Relaxed point defects in CaPbN2 (R-3m)

Each is one defect in a periodic cell, named by the atoms that it adds and removes. Nearby atoms may have rearranged, and its site needn't be the most stable one. Unless it was free, the lattice is the bulk crystal's, which may come from another functional.

One interstitial Ca atom (Ca17N32Pb16, charge +2), loosely relaxed in r2SCAN+rVV10:
65
Lattice="6.8686 -3.9656 -5.5632 0 7.9312 -5.5632 6.8686 3.9656 5.5632" pbc="T T T"
Ca 6.882 3.973 -11.107
N 6.879 1.993 -9.64
N 5.168 4.958 -9.642
N 8.597 4.969 -9.594
Pb 5.152 2.974 -8.343
Pb 8.577 2.975 -8.335
Pb 6.863 5.94 -8.335
Pb 10.301 5.956 -7.879
N 6.884 3.975 -7.053
Ca 8.213 -0.778 -5.704
Ca 3.431 7.49 -5.716
Ca 6.84 2.039 -5.573
Ca 5.188 4.901 -5.572
Ca 10.303 1.964 -5.544
Ca 8.563 4.943 -5.489
Ca 12.044 4.942 -5.49
Ca 6.854 7.939 -5.545
Ca 10.303 7.959 -5.488
N 3.436 -0.012 -4.088
N 6.835 0.019 -4.061
N 1.711 2.978 -4.088
N 5.161 2.978 -4.087
N 8.593 2.959 -4.079
N 12.016 2.96 -4.077
N 3.436 5.91 -4.062
N 10.306 5.948 -4.068
N 6.862 5.959 -4.077
N 8.574 8.923 -4.077
N 10.304 -0.025 -4.025
N 5.147 8.935 -4.032
Pb 5.157 0.987 -2.818
Pb 8.588 1.001 -2.771
Pb 12.016 0.999 -2.77
Pb 3.433 3.974 -2.816
Pb 6.899 3.982 -2.837
Pb 10.301 3.966 -2.78
Pb 5.16 6.941 -2.773
Pb 8.585 6.937 -2.779
Pb 6.873 9.905 -2.773
N 3.432 1.983 -1.631
N 5.175 -1.02 -1.515
N 6.902 1.974 -1.513
N 10.3 1.964 -1.491
N 1.706 4.994 -1.512
N 5.157 4.994 -1.513
N 8.575 4.952 -1.49
N 12.024 4.953 -1.493
N 6.849 7.94 -1.489
N 10.3 7.941 -1.492
N 8.545 -0.968 -1.406
N 3.432 7.889 -1.409
Ca 5.526 3.19 -0.14
Ca 8.65 2.97 -0.009
Ca 11.955 2.971 -0.011
Ca 10.302 5.948 -0.01
Ca 6.896 6.005 -0.009
Ca 8.547 8.866 -0.009
Ca 3.437 1.97 0.557
N 6.905 3.985 1.503
Pb 10.304 1.945 2.721
Pb 8.579 4.954 2.745
Pb 6.84 7.949 2.727
N 8.556 2.947 4.046
N 6.831 5.939 4.05
N 5.188 2.997 4.157

One interstitial Pb atom (Ca16N32Pb17, charge +4), loosely relaxed in r2SCAN+rVV10:
65
Lattice="6.8686 -3.9656 -5.5632 0 7.9312 -5.5632 6.8686 3.9656 5.5632" pbc="T T T"
N 6.891 1.989 -9.656
N 8.508 4.9 -9.712
N 5.172 4.968 -9.657
Pb 10.3 5.946 -7.435
N 6.893 3.98 -7.104
Ca 8.224 -0.789 -5.811
Ca 3.43 7.513 -5.807
Ca 6.828 2.023 -5.581
Ca 5.17 4.898 -5.582
Ca 8.472 4.892 -5.43
N 6.866 0.001 -4.069
N 10.306 0.111 -4.145
N 8.581 2.953 -4.093
N 12.028 2.954 -4.092
N 3.435 5.935 -4.07
N 10.304 5.949 -4.144
N 6.849 5.955 -4.091
N 5.238 8.862 -4.146
N 8.569 8.934 -4.092
N 3.435 0.031 -4.025
N 1.749 2.953 -4.021
N 5.124 2.954 -4.022
Pb 6.841 -1.99 -2.811
Pb 5.184 0.97 -2.785
Pb 8.576 1.021 -2.809
Pb 3.433 4.001 -2.785
Pb 6.899 3.983 -2.84
Pb 10.301 3.972 -2.8
Pb 1.698 6.914 -2.811
Pb 5.168 6.915 -2.81
Pb 8.59 6.937 -2.801
Pb 12.015 6.938 -2.802
N 5.195 -1.038 -1.539
N 6.93 1.961 -1.54
N 10.301 1.957 -1.535
N 1.698 5.021 -1.535
N 5.164 5.023 -1.536
N 8.581 4.957 -1.513
N 12.019 4.957 -1.514
N 6.84 7.947 -1.54
N 10.301 7.934 -1.51
N 8.524 -0.956 -1.433
N 3.43 7.859 -1.429
N 3.434 1.986 -1.283
Ca 5.515 3.183 -0.25
Ca 6.877 -0.007 -0.031
Ca 8.637 2.989 -0.015
Ca 11.968 2.99 -0.015
Ca 10.303 5.947 -0.012
Ca 3.433 5.96 -0.031
Ca 6.909 5.992 -0.018
Ca 8.566 8.862 -0.02
Ca 10.304 0.135 0.134
Ca 5.263 8.86 0.13
Pb 3.442 1.991 0.992
N 6.874 3.967 1.493
Pb 10.303 1.946 2.724
Pb 6.839 7.949 2.724
Pb 6.895 1.977 2.752
Pb 8.549 4.935 2.777
Pb 5.161 4.986 2.753
N 8.536 2.929 4.024
N 6.802 5.927 4.025
N 5.208 3.011 4.129
Ca 6.859 3.959 5.535

One interstitial Pb atom (Ca16N32Pb17, charge +2, atomic moments summing to 1.6 μB), loosely relaxed in r2SCAN+rVV10:
65
Lattice="6.8686 -3.9656 -5.5632 0 7.9312 -5.5632 6.8686 3.9656 5.5632" pbc="T T T"
N 8.434 4.867 -9.71
N 6.878 1.982 -9.645
N 5.159 4.967 -9.644
Pb 10.301 5.95 -7.512
N 6.878 3.972 -7.068
Ca 8.236 -0.79 -5.81
Ca 3.432 7.518 -5.811
Ca 6.838 2.025 -5.58
Ca 5.177 4.908 -5.579
Ca 8.499 4.905 -5.444
N 10.306 0.172 -4.157
N 3.436 0.012 -4.074
N 6.867 0.003 -4.078
N 1.727 2.967 -4.075
N 5.146 2.967 -4.075
N 8.582 2.962 -4.083
N 12.027 2.963 -4.083
N 3.436 5.938 -4.08
N 6.862 5.948 -4.081
N 10.304 5.947 -4.099
N 5.307 8.834 -4.146
N 8.582 8.932 -4.08
Pb 6.858 -1.994 -2.799
Pb 5.171 0.982 -2.812
Pb 8.588 1.005 -2.8
Pb 3.434 3.985 -2.813
Pb 6.903 3.984 -2.849
Pb 10.302 3.966 -2.788
Pb 1.702 6.934 -2.799
Pb 5.166 6.934 -2.799
Pb 8.586 6.938 -2.787
Pb 12.019 6.938 -2.787
N 5.19 -1.036 -1.546
N 6.927 1.97 -1.546
N 10.301 1.964 -1.507
N 1.693 5.017 -1.545
N 5.17 5.017 -1.545
N 8.579 4.952 -1.498
N 12.021 4.952 -1.498
N 6.854 7.938 -1.505
N 10.3 7.935 -1.496
N 8.514 -0.947 -1.361
N 3.432 1.992 -1.432
N 3.431 7.849 -1.361
Ca 5.501 3.179 -0.245
Ca 6.883 -0.009 -0.028
Ca 8.637 2.979 -0.013
Ca 11.968 2.979 -0.014
Ca 10.303 5.949 -0.02
Ca 3.434 5.964 -0.03
Ca 6.899 5.992 -0.016
Ca 8.559 8.873 -0.017
Ca 10.304 0.101 0.123
Ca 5.238 8.872 0.118
Pb 3.437 1.977 1.02
N 6.874 3.969 1.485
Pb 10.303 1.941 2.714
Pb 6.834 7.95 2.715
Pb 6.88 1.972 2.764
Pb 8.566 4.947 2.75
Pb 5.149 4.971 2.763
N 8.542 2.93 4.018
N 6.806 5.935 4.018
N 5.218 3.02 4.201
Ca 6.854 3.957 5.535

One interstitial Pb atom (Ca16N32Pb17, charge +3, atomic moments summing to 0.8 μB), loosely relaxed in r2SCAN+rVV10:
65
Lattice="6.8686 -3.9656 -5.5632 0 7.9312 -5.5632 6.8686 3.9656 5.5632" pbc="T T T"
N 8.44 4.866 -9.769
N 6.886 1.98 -9.648
N 5.161 4.969 -9.648
Pb 10.301 5.949 -7.465
N 6.887 3.977 -7.089
Ca 8.259 -0.805 -5.821
Ca 3.432 7.55 -5.82
Ca 6.837 2.021 -5.581
Ca 5.172 4.907 -5.581
Ca 8.491 4.902 -5.44
N 10.306 0.175 -4.202
N 5.3 8.833 -4.207
N 6.871 -0.001 -4.085
N 8.577 2.962 -4.085
N 12.033 2.963 -4.086
N 3.436 5.943 -4.086
N 6.854 5.946 -4.084
N 10.305 5.949 -4.111
N 8.58 8.934 -4.084
N 3.436 0.032 -4.03
N 1.75 2.954 -4.025
N 5.124 2.955 -4.027
Pb 6.859 -1.993 -2.814
Pb 5.192 0.967 -2.79
Pb 8.588 1.006 -2.812
Pb 3.435 4.01 -2.79
Pb 6.901 3.985 -2.836
Pb 10.302 3.967 -2.792
Pb 1.705 6.934 -2.813
Pb 5.162 6.935 -2.813
Pb 8.587 6.938 -2.793
Pb 12.018 6.939 -2.793
Pb 10.303 9.873 -2.837
N 5.192 -1.042 -1.547
N 6.929 1.967 -1.548
N 10.301 1.961 -1.522
N 1.695 5.02 -1.544
N 5.167 5.02 -1.545
N 8.582 4.957 -1.499
N 12.017 4.957 -1.499
N 6.845 7.943 -1.526
N 10.3 7.932 -1.496
N 8.498 -0.941 -1.383
N 3.43 7.834 -1.38
N 3.432 1.985 -1.269
Ca 5.478 3.162 -0.257
Ca 6.886 -0.013 -0.036
Ca 8.629 2.983 -0.014
Ca 11.976 2.983 -0.014
Ca 10.303 5.947 -0.009
Ca 3.434 5.97 -0.036
Ca 6.9 5.987 -0.018
Ca 8.564 8.872 -0.019
Ca 10.304 0.114 0.126
Ca 5.246 8.869 0.122
Pb 3.435 1.985 1.049
N 6.869 3.964 1.478
Pb 6.877 1.973 2.749
Pb 6.835 7.951 2.727
Pb 8.545 4.931 2.773
Pb 5.149 4.972 2.75
N 8.54 2.925 4.016
N 6.804 5.933 4.015
N 5.234 3.027 4.179
Ca 6.85 3.953 5.527

One interstitial Pb atom (Ca16N32Pb17, charge +1, atomic moments summing to 0.8 μB), loosely relaxed in r2SCAN+rVV10:
65
Lattice="6.8686 -3.9656 -5.5632 0 7.9312 -5.5632 6.8686 3.9656 5.5632" pbc="T T T"
N 6.867 1.985 -9.64
N 8.41 4.87 -9.624
N 5.152 4.963 -9.64
Pb 5.152 2.972 -8.341
Pb 8.563 2.974 -8.34
Pb 6.853 5.939 -8.341
Pb 10.301 5.956 -7.556
N 6.864 3.968 -7.034
Ca 8.229 -0.776 -5.795
Ca 3.43 7.471 -5.809
Ca 6.844 2.027 -5.582
Ca 5.186 4.909 -5.574
Ca 8.519 4.912 -5.449
Ca 12.086 4.913 -5.449
Ca 10.303 8.003 -5.443
N 3.437 -0.011 -4.115
N 6.861 0.008 -4.077
N 10.306 0.154 -4.109
N 1.696 2.982 -4.128
N 5.175 2.98 -4.128
N 8.589 2.961 -4.079
N 12.02 2.962 -4.081
N 3.437 5.935 -4.073
N 10.303 5.944 -4.075
N 6.872 5.951 -4.078
N 5.332 8.836 -4.059
N 8.588 8.929 -4.077
Pb 3.434 3.975 -2.854
Pb 6.904 3.985 -2.859
Pb 5.157 0.997 -2.846
Pb 8.59 0.999 -2.787
Pb 12.014 1 -2.787
Pb 10.304 3.961 -2.782
Pb 5.176 6.941 -2.776
Pb 8.582 6.939 -2.778
Pb 6.883 9.904 -2.778
N 3.43 2.02 -1.629
N 5.183 -1.026 -1.547
N 6.915 1.978 -1.545
N 10.3 1.964 -1.488
N 8.579 4.946 -1.495
N 12.022 4.947 -1.494
N 1.69 5.01 -1.548
N 5.173 5.012 -1.548
N 6.869 7.935 -1.468
N 10.3 7.942 -1.493
N 8.51 -0.942 -1.337
N 12.091 -0.941 -1.336
N 3.431 7.846 -1.338
Ca 5.51 3.197 -0.23
Ca 6.873 0.003 -0.012
Ca 8.643 2.973 -0.014
Ca 11.963 2.972 -0.015
Ca 3.434 5.944 -0.021
Ca 6.895 5.994 -0.019
Ca 10.302 5.951 -0.028
Ca 8.55 8.875 -0.01
Pb 3.438 1.939 0.922
N 6.881 3.975 1.486
Pb 10.303 1.94 2.694
Pb 8.58 4.963 2.716
Pb 6.831 7.951 2.705
N 8.547 2.941 4.016
N 6.817 5.943 4.018
Ca 6.863 3.968 5.552

N in place of one Ca atom (Ca15N33Pb16, charge +1), loosely relaxed in r2SCAN+rVV10:
64
Lattice="6.8686 -3.9656 -5.5632 0 7.9312 -5.5632 6.8686 3.9656 5.5632" pbc="T T T"
N 6.849 1.912 -9.521
N 8.64 5.016 -9.521
Pb 5.156 2.795 -8.203
Pb 7.035 6.033 -8.206
N 6.822 3.992 -7.1
Ca 5.178 -0.924 -5.628
Ca 3.416 1.984 -5.521
Ca 6.899 1.961 -5.533
Ca 8.621 4.95 -5.534
Ca 1.667 5.044 -5.539
Ca 5.141 4.968 -5.54
Ca 3.339 7.94 -5.546
N 3.485 -0.05 -4.094
N 6.865 -0.058 -4.062
N 10.29 0.022 -4.086
N 1.751 2.976 -4.107
N 5.165 2.974 -4.079
N 8.586 2.982 -4.08
N 11.999 2.989 -4.087
N 3.43 5.961 -4.089
N 6.881 5.952 -4.08
N 10.358 5.999 -4.068
N 5.169 8.907 -4.104
N 8.662 8.912 -4.087
Pb 5.141 0.995 -2.794
Pb 8.622 1.015 -2.786
Pb 0.042 3.944 -2.806
Pb 10.304 3.934 -2.784
Pb 3.425 3.968 -2.776
Pb 6.867 3.976 -2.779
Pb 1.711 6.946 -2.795
Pb 8.586 6.947 -2.789
Pb 5.15 6.954 -2.778
N 5.162 -1.047 -1.57
N 10.349 7.962 -1.557
N 3.427 1.956 -1.488
N 6.876 1.967 -1.509
N 10.328 1.975 -1.46
N 1.733 4.96 -1.469
N 5.163 4.954 -1.502
N 8.606 4.959 -1.503
N 3.443 7.927 -1.471
N 6.892 7.961 -1.492
N 8.585 -0.955 -1.398
N 11.996 4.945 -1.401
Ca 10.258 -0.046 -0.076
Ca 6.86 0.025 0.037
Ca 1.693 2.926 0
Ca 5.147 2.972 -0.008
Ca 8.599 2.969 -0.001
Ca 3.447 5.949 -0.02
Ca 6.874 5.966 -0.008
Ca 5.186 8.976 -0.004
N 13.213 0.285 0.152
N 12.468 0.723 0.894
N 6.885 3.965 1.48
Pb 3.476 1.97 2.757
Pb 6.839 2.03 2.823
Pb 10.193 2.053 2.845
Pb 5.159 4.961 2.766
Pb 8.539 4.971 2.824
N 5.073 2.95 3.983
N 8.603 2.971 4.031
N 6.857 6.04 3.989

N in place of one Ca atom (Ca15N33Pb16, charge -1, atomic moments summing to 1.4 μB), loosely relaxed in r2SCAN+rVV10:
64
Lattice="6.8686 -3.9656 -5.5632 0 7.9312 -5.5632 6.8686 3.9656 5.5632" pbc="T T T"
N 8.586 4.959 -9.571
N 6.88 1.847 -9.482
N 5.039 5.038 -9.482
Pb 5.162 2.986 -8.355
Pb 10.22 5.905 -8.385
Pb 6.902 0.007 -8.29
Pb 8.546 2.969 -8.35
Pb 6.84 5.922 -8.348
Pb 3.456 5.977 -8.291
N 6.865 3.969 -7.02
N 12.62 7.281 -5.939
Ca 6.861 1.964 -5.552
Ca 10.285 1.987 -5.578
Ca 5.13 4.962 -5.551
Ca 3.441 1.99 -5.538
Ca 12.049 4.933 -5.499
Ca 8.592 4.964 -5.546
Ca 10.296 7.972 -5.499
N 3.457 0.024 -4.092
N 6.882 -0.02 -4.068
N 10.306 -0.031 -4.061
N 1.751 2.984 -4.09
N 5.169 2.985 -4.056
N 8.593 2.974 -4.06
N 11.988 2.979 -4.137
N 3.423 5.972 -4.068
N 6.871 5.958 -4.059
N 10.314 5.956 -4.082
N 5.124 8.941 -4.059
N 8.574 8.891 -4.141
Pb 5.141 0.978 -2.776
Pb 8.593 0.983 -2.77
Pb 3.415 3.968 -2.773
Pb 6.865 3.966 -2.778
Pb 10.309 3.986 -2.758
Pb 8.606 6.94 -2.761
Pb 5.144 6.955 -2.77
N 8.619 -0.979 -1.46
N 3.425 1.982 -1.468
N 6.872 1.984 -1.487
N 10.322 1.963 -1.484
N 5.151 4.966 -1.486
N 8.575 4.955 -1.486
N 3.456 7.962 -1.458
N 6.858 7.966 -1.485
N 5.165 -0.954 -1.422
N 1.754 4.957 -1.419
N 11.976 4.952 -1.449
N 10.268 7.907 -1.445
Ca 3.344 0.003 -0.003
Ca 6.855 -0.009 -0.012
Ca 1.669 2.896 -0.003
Ca 12.055 2.898 0.005
Ca 5.146 2.975 -0.012
Ca 8.62 2.985 -0.017
Ca 6.894 5.978 -0.019
Ca 8.533 8.996 0.006
N 6.891 3.979 1.43
Pb 6.98 1.944 2.657
Pb 5.171 5.076 2.659
Pb 8.577 4.956 2.786
N 8.65 2.936 3.976
N 6.867 6.033 3.978
N 5.346 3.094 4.056

N in place of one Ca atom (Ca15N33Pb16, charge -3), loosely relaxed in r2SCAN+rVV10:
64
Lattice="6.8686 -3.9656 -5.5632 0 7.9312 -5.5632 6.8686 3.9656 5.5632" pbc="T T T"
N 6.888 1.849 -9.466
N 5.042 5.046 -9.467
N 8.627 4.98 -9.519
Pb 5.167 2.99 -8.366
Pb 6.909 0.009 -8.278
Pb 8.579 2.985 -8.328
Pb 6.866 5.945 -8.326
Pb 3.462 5.982 -8.278
Pb 10.304 5.958 -8.323
N 6.852 3.965 -7.011
N 12.535 7.214 -5.92
Ca 6.86 1.962 -5.552
Ca 10.28 1.97 -5.571
Ca 5.125 4.963 -5.553
Ca 8.586 4.965 -5.558
Ca 8.551 -1.072 -5.544
Ca 3.439 1.992 -5.538
N 10.228 0.027 -4.175
N 5.144 8.859 -4.163
N 3.469 0.03 -4.094
N 6.858 -0.013 -4.081
N 1.758 2.992 -4.098
N 5.163 2.984 -4.073
N 8.576 2.986 -4.06
N 11.991 2.985 -4.124
N 6.871 5.939 -4.058
N 3.42 5.951 -4.083
N 10.309 5.952 -4.085
N 8.589 8.888 -4.129
Pb 5.145 0.979 -2.776
Pb 8.595 0.968 -2.782
Pb 3.414 3.971 -2.773
Pb 6.858 3.963 -2.78
Pb 10.308 3.981 -2.753
Pb 8.602 6.942 -2.755
Pb 5.133 6.965 -2.781
N 3.431 1.984 -1.482
N 6.86 1.998 -1.498
N 10.284 1.994 -1.458
N 5.157 4.953 -1.497
N 8.584 4.965 -1.49
N 6.862 7.929 -1.465
N 5.156 -0.959 -1.423
N 8.513 -0.947 -1.414
N 1.743 4.953 -1.424
N 11.972 4.955 -1.441
N 3.426 7.856 -1.419
N 10.265 7.904 -1.438
Ca 3.357 0.014 0.014
Ca 6.839 -0.005 -0.011
Ca 10.299 0.039 0.047
Ca 12.055 2.89 0.002
Ca 5.136 2.975 0.012
Ca 8.619 2.985 -0.023
Ca 6.895 5.973 -0.018
Ca 8.519 9.009 0.003
Ca 5.174 8.882 0.051
N 6.954 4 1.346
Pb 6.967 1.953 2.641
Pb 5.173 5.053 2.659
Pb 8.564 4.951 2.782
N 8.689 2.954 3.999
N 5.436 3.115 4.025
N 6.905 6.068 4.003

N in place of one Ca atom (Ca15N33Pb16, charge -2, atomic moments summing to 0.7 μB), loosely relaxed in r2SCAN+rVV10:
64
Lattice="6.8686 -3.9656 -5.5632 0 7.9312 -5.5632 6.8686 3.9656 5.5632" pbc="T T T"
N 6.89 1.86 -9.486
N 5.051 5.035 -9.485
N 8.653 4.996 -9.513
Pb 5.175 2.987 -8.368
Pb 6.907 0.013 -8.293
Pb 8.576 2.984 -8.339
Pb 6.87 5.935 -8.337
Pb 3.456 5.983 -8.292
Pb 10.297 5.951 -8.264
N 6.848 3.96 -7.016
N 12.624 7.276 -5.903
Ca 6.862 1.959 -5.556
Ca 10.274 1.96 -5.575
Ca 5.126 4.963 -5.556
Ca 8.576 4.955 -5.56
Ca 8.553 -1.076 -5.538
Ca 3.44 1.993 -5.545
Ca 12.028 4.926 -5.514
Ca 10.281 7.963 -5.511
N 3.458 0.025 -4.102
N 6.867 -0.012 -4.08
N 10.292 0.036 -4.111
N 1.75 2.981 -4.098
N 5.161 2.98 -4.073
N 8.579 2.98 -4.055
N 11.995 2.998 -4.145
N 6.87 5.943 -4.055
N 3.426 5.954 -4.084
N 10.31 5.955 -4.101
N 5.181 8.898 -4.11
N 8.593 8.888 -4.148
Pb 5.135 0.981 -2.778
Pb 8.585 0.972 -2.769
Pb 3.416 3.963 -2.774
Pb 6.855 3.961 -2.78
Pb 10.306 3.986 -2.766
Pb 8.602 6.939 -2.771
Pb 5.131 6.951 -2.771
N 3.425 1.98 -1.471
N 6.859 1.998 -1.493
N 10.309 1.966 -1.473
N 5.159 4.949 -1.491
N 8.584 4.964 -1.49
N 11.974 4.952 -1.456
N 10.267 7.907 -1.457
N 6.847 7.965 -1.478
N 5.135 -0.959 -1.429
N 8.488 -0.951 -1.417
N 1.739 4.931 -1.425
N 3.411 7.827 -1.42
Ca 3.352 0.017 0.022
Ca 6.83 -0.011 -0.015
Ca 12.06 2.889 0
Ca 5.136 2.97 0.008
Ca 8.619 2.988 -0.028
Ca 6.895 5.977 -0.029
Ca 8.527 9.004 0
N 6.912 3.986 1.394
Pb 6.984 1.936 2.635
Pb 5.165 5.085 2.643
Pb 8.571 4.948 2.787
N 8.65 2.942 3.98
N 6.879 6.043 3.975
N 5.429 3.157 4.083

N in place of one Pb atom (Ca16N33Pb15, charge +1), loosely relaxed in r2SCAN+rVV10:
64
Lattice="6.8686 -3.9656 -5.5632 0 7.9312 -5.5632 6.8686 3.9656 5.5632" pbc="T T T"
N 6.861 1.979 -9.674
N 5.138 4.961 -9.676
N 8.586 4.961 -9.676
Pb 5.166 2.989 -8.37
Pb 8.556 2.987 -8.371
Pb 6.861 5.924 -8.37
N 6.859 3.967 -7.101
Ca 6.86 1.911 -5.652
Ca 5.088 4.992 -5.654
Ca 8.634 4.99 -5.654
Ca 3.506 2.033 -5.47
Ca 10.211 2.035 -5.471
Ca 6.859 7.837 -5.476
N 3.482 0.036 -4.055
N 6.859 0.002 -4.081
N 10.241 0.039 -4.054
N 1.772 3.003 -4.051
N 11.951 3.003 -4.05
N 3.43 5.945 -4.078
N 10.294 5.946 -4.076
N 5.149 8.854 -4.056
N 8.576 8.853 -4.056
N 5.673 3.289 -4.024
N 8.047 3.285 -4.034
N 6.861 5.336 -4.028
N 6.858 3.963 -3.949
Pb 5.231 0.957 -2.668
Pb 8.482 0.959 -2.671
Pb 3.435 4.064 -2.664
Pb 10.285 4.066 -2.663
Pb 5.069 6.875 -2.671
Pb 8.655 6.878 -2.669
N 5.147 -1.02 -1.476
N 8.568 -1.02 -1.476
N 3.469 2.01 -1.534
N 10.244 2.012 -1.536
N 1.683 4.977 -1.476
N 12.033 4.979 -1.475
N 3.395 7.941 -1.476
N 6.859 7.878 -1.535
N 10.323 7.942 -1.472
N 6.858 1.755 -1.336
N 4.94 5.073 -1.334
N 8.777 5.073 -1.336
Ca 5.207 3.013 -0.112
Ca 8.509 3.015 -0.113
Ca 6.859 5.866 -0.115
Ca 3.432 0.004 -0.009
Ca 10.287 0.004 -0.01
Ca 1.716 2.978 -0.006
Ca 12.002 2.976 -0.006
Ca 5.145 8.912 -0.012
Ca 8.573 8.913 -0.01
N 6.862 3.963 1.465
Pb 6.859 1.962 2.743
Pb 5.126 4.967 2.745
Pb 8.592 4.968 2.744
Pb 3.428 1.983 2.765
Pb 10.29 1.983 2.766
Pb 6.859 7.93 2.764
N 5.135 2.971 4.044
N 8.58 2.972 4.043
N 6.857 5.957 4.044
Ca 6.859 3.967 5.511

N in place of one Pb atom (Ca16N33Pb15, charge -1), loosely relaxed in r2SCAN+rVV10:
64
Lattice="6.8686 -3.9656 -5.5632 0 7.9312 -5.5632 6.8686 3.9656 5.5632" pbc="T T T"
N 8.564 4.947 -9.674
N 6.872 1.988 -9.635
N 5.152 4.964 -9.64
Pb 8.569 3.017 -8.346
Pb 6.889 5.923 -8.35
N 6.85 3.964 -7.034
Ca 6.997 1.944 -5.598
Ca 3.486 2.014 -5.553
Ca 12.004 4.946 -5.57
Ca 5.177 5.101 -5.601
Ca 8.573 -1.006 -5.526
Ca 10.336 2.011 -5.526
Ca 8.54 4.933 -5.495
Ca 3.41 7.936 -5.528
Ca 6.898 7.949 -5.531
N 8.673 2.898 -4.17
N 6.851 6.063 -4.167
N 6.841 0.001 -4.099
N 10.311 -0.022 -4.076
N 12.062 2.974 -4.082
N 5.524 3.207 -4.101
N 3.422 5.926 -4.095
N 10.297 5.949 -4.082
N 5.135 8.942 -4.076
N 8.602 8.957 -4.081
N 3.49 0.061 -4.045
N 1.8 2.996 -4.046
N 6.38 3.699 -3.489
Pb 11.994 0.996 -2.807
Pb 8.517 1.069 -2.79
Pb 10.151 3.969 -2.766
Pb 13.665 3.965 -2.788
Pb 8.511 6.82 -2.765
Pb 5.184 6.852 -2.79
Pb 11.993 6.932 -2.763
Pb 10.265 9.86 -2.788
Pb 5.17 0.839 -2.633
Pb 3.302 4.066 -2.627
N 5.113 -1.018 -1.46
N 8.579 -1.017 -1.514
N 6.812 1.835 -1.468
N 3.43 1.989 -1.503
N 10.283 1.991 -1.476
N 1.667 4.95 -1.458
N 4.992 4.992 -1.474
N 12.05 4.984 -1.465
N 3.404 7.95 -1.511
N 6.861 7.927 -1.474
N 10.338 7.954 -1.459
N 8.738 5.055 -1.372
Ca 5.182 3 -0.102
Ca 8.511 3.019 -0.125
Ca 6.862 5.876 -0.12
Ca 10.279 -0.001 -0.01
Ca 11.996 2.99 -0.016
Ca 8.586 8.901 -0.012
N 6.879 3.972 1.457
Pb 3.45 1.996 2.786
Pb 6.854 1.965 2.757
Pb 8.582 4.961 2.755
N 5.154 2.984 4.083
N 8.579 2.977 4.062
N 6.862 5.95 4.063
Ca 6.848 3.958 5.539

N in place of one Pb atom (Ca16N33Pb15, charge -3), loosely relaxed in r2SCAN+rVV10:
64
Lattice="6.8686 -3.9656 -5.5632 0 7.9312 -5.5632 6.8686 3.9656 5.5632" pbc="T T T"
N 8.541 4.974 -9.657
N 6.852 2.002 -9.644
N 5.141 4.973 -9.621
Pb 5.135 2.954 -8.306
Pb 6.901 5.934 -8.345
Pb 10.312 5.958 -8.329
N 5.2 1.025 -7.011
N 3.469 3.997 -6.992
N 6.864 3.966 -7.041
Ca 7.032 1.938 -5.63
Ca 11.998 4.942 -5.561
Ca 5.161 5.125 -5.594
Ca 10.277 7.931 -5.561
Ca 13.707 7.926 -5.568
Ca 3.476 2.057 -5.484
Ca 8.526 4.916 -5.466
Ca 3.399 7.953 -5.511
N 8.76 2.867 -4.165
N 5.503 3.176 -4.224
N 6.851 6.085 -4.18
N 6.842 0.021 -4.095
N 10.315 -0.037 -4.068
N 10.294 5.965 -4.078
N 3.398 6.057 -4.143
N 5.147 8.95 -4.059
N 8.609 8.96 -4.088
N 3.478 0.071 -4.042
N 12.005 2.997 -4.039
N 6.408 3.682 -3.669
Pb 11.987 0.996 -2.796
Pb 8.511 1.087 -2.795
Pb 3.461 3.983 -2.754
Pb 10.191 3.951 -2.769
Pb 5.183 6.835 -2.775
Pb 8.522 6.819 -2.756
Pb 1.748 6.952 -2.795
Pb 10.252 9.863 -2.776
Pb 5.142 0.869 -2.605
N 5.129 -1.017 -1.471
N 8.573 -1.004 -1.497
N 6.807 1.85 -1.461
N 1.732 4.919 -1.513
N 6.873 7.95 -1.486
N 3.395 7.98 -1.48
N 3.4 1.871 -1.393
N 10.283 1.977 -1.437
N 5.07 5.055 -1.408
N 8.784 5.053 -1.376
Ca 5.165 3.014 -0.11
Ca 8.514 3.026 -0.118
Ca 6.872 5.865 -0.129
Ca 6.897 0.035 0.037
Ca 1.727 2.96 0
Ca 11.999 3.008 -0.004
Ca 3.482 5.949 -0.009
Ca 8.567 8.897 0.024
N 8.38 6.871 1.421
N 6.857 3.934 1.471
Pb 6.848 1.97 2.763
Pb 8.552 4.983 2.765
Pb 6.841 7.906 2.752
N 5.139 2.986 4.107
N 8.559 2.964 4.062
N 6.834 5.934 4.107

N in place of one Pb atom (Ca16N33Pb15, charge -5), loosely relaxed in r2SCAN+rVV10:
64
Lattice="6.8686 -3.9656 -5.5632 0 7.9312 -5.5632 6.8686 3.9656 5.5632" pbc="T T T"
N 6.85 1.988 -9.628
N 5.141 4.947 -9.631
N 8.55 4.939 -9.635
Pb 5.132 2.97 -8.284
Pb 10.308 5.957 -8.322
N 5.206 1.017 -6.983
N 3.477 4.01 -6.986
N 6.864 3.971 -7.038
Ca 7.044 1.901 -5.615
Ca 5.161 5.163 -5.622
Ca 10.271 7.921 -5.553
Ca 13.705 7.918 -5.553
Ca 5.122 -0.966 -5.527
Ca 1.714 4.926 -5.53
Ca 11.993 4.936 -5.549
Ca 3.501 2.019 -5.411
Ca 8.489 4.909 -5.427
N 5.501 3.197 -4.303
N 8.78 2.858 -4.171
N 6.847 6.177 -4.179
N 6.968 -0.076 -4.147
N 10.304 5.954 -4.076
N 3.409 6.07 -4.149
N 5.136 8.963 -4.056
N 10.326 -0.024 -4.048
N 12.003 3.006 -4.04
N 8.595 8.893 -4.044
N 6.436 3.712 -3.801
Pb 6.899 -1.951 -2.793
Pb 11.993 0.986 -2.79
Pb 8.502 1.091 -2.779
Pb 10.197 3.961 -2.759
Pb 5.189 6.825 -2.782
Pb 8.527 6.858 -2.763
Pb 1.753 6.96 -2.794
Pb 6.844 9.902 -2.79
Pb 5.159 1.043 -2.729
Pb 3.475 3.949 -2.729
N 5.136 -0.95 -1.525
N 8.593 -1.036 -1.463
N 1.74 4.937 -1.522
N 3.398 7.969 -1.467
N 6.858 7.956 -1.458
N 6.905 1.895 -1.401
N 10.314 1.966 -1.448
N 5.081 5.042 -1.399
N 8.806 5.091 -1.379
N 3.293 1.913 -1.311
Ca 5.167 2.987 -0.113
Ca 8.514 3.022 -0.123
Ca 6.884 5.857 -0.134
Ca 3.414 0.032 0.013
Ca 6.89 0.065 -0.005
Ca 1.729 2.95 0.013
Ca 3.494 5.942 -0.008
N 10.101 3.84 1.404
N 8.374 6.86 1.416
N 6.813 3.94 1.486
Pb 10.249 1.995 2.754
Pb 8.566 4.951 2.77
Pb 6.845 7.89 2.757
N 8.53 2.946 4.104
N 5.133 2.966 4.134
N 6.813 5.922 4.105
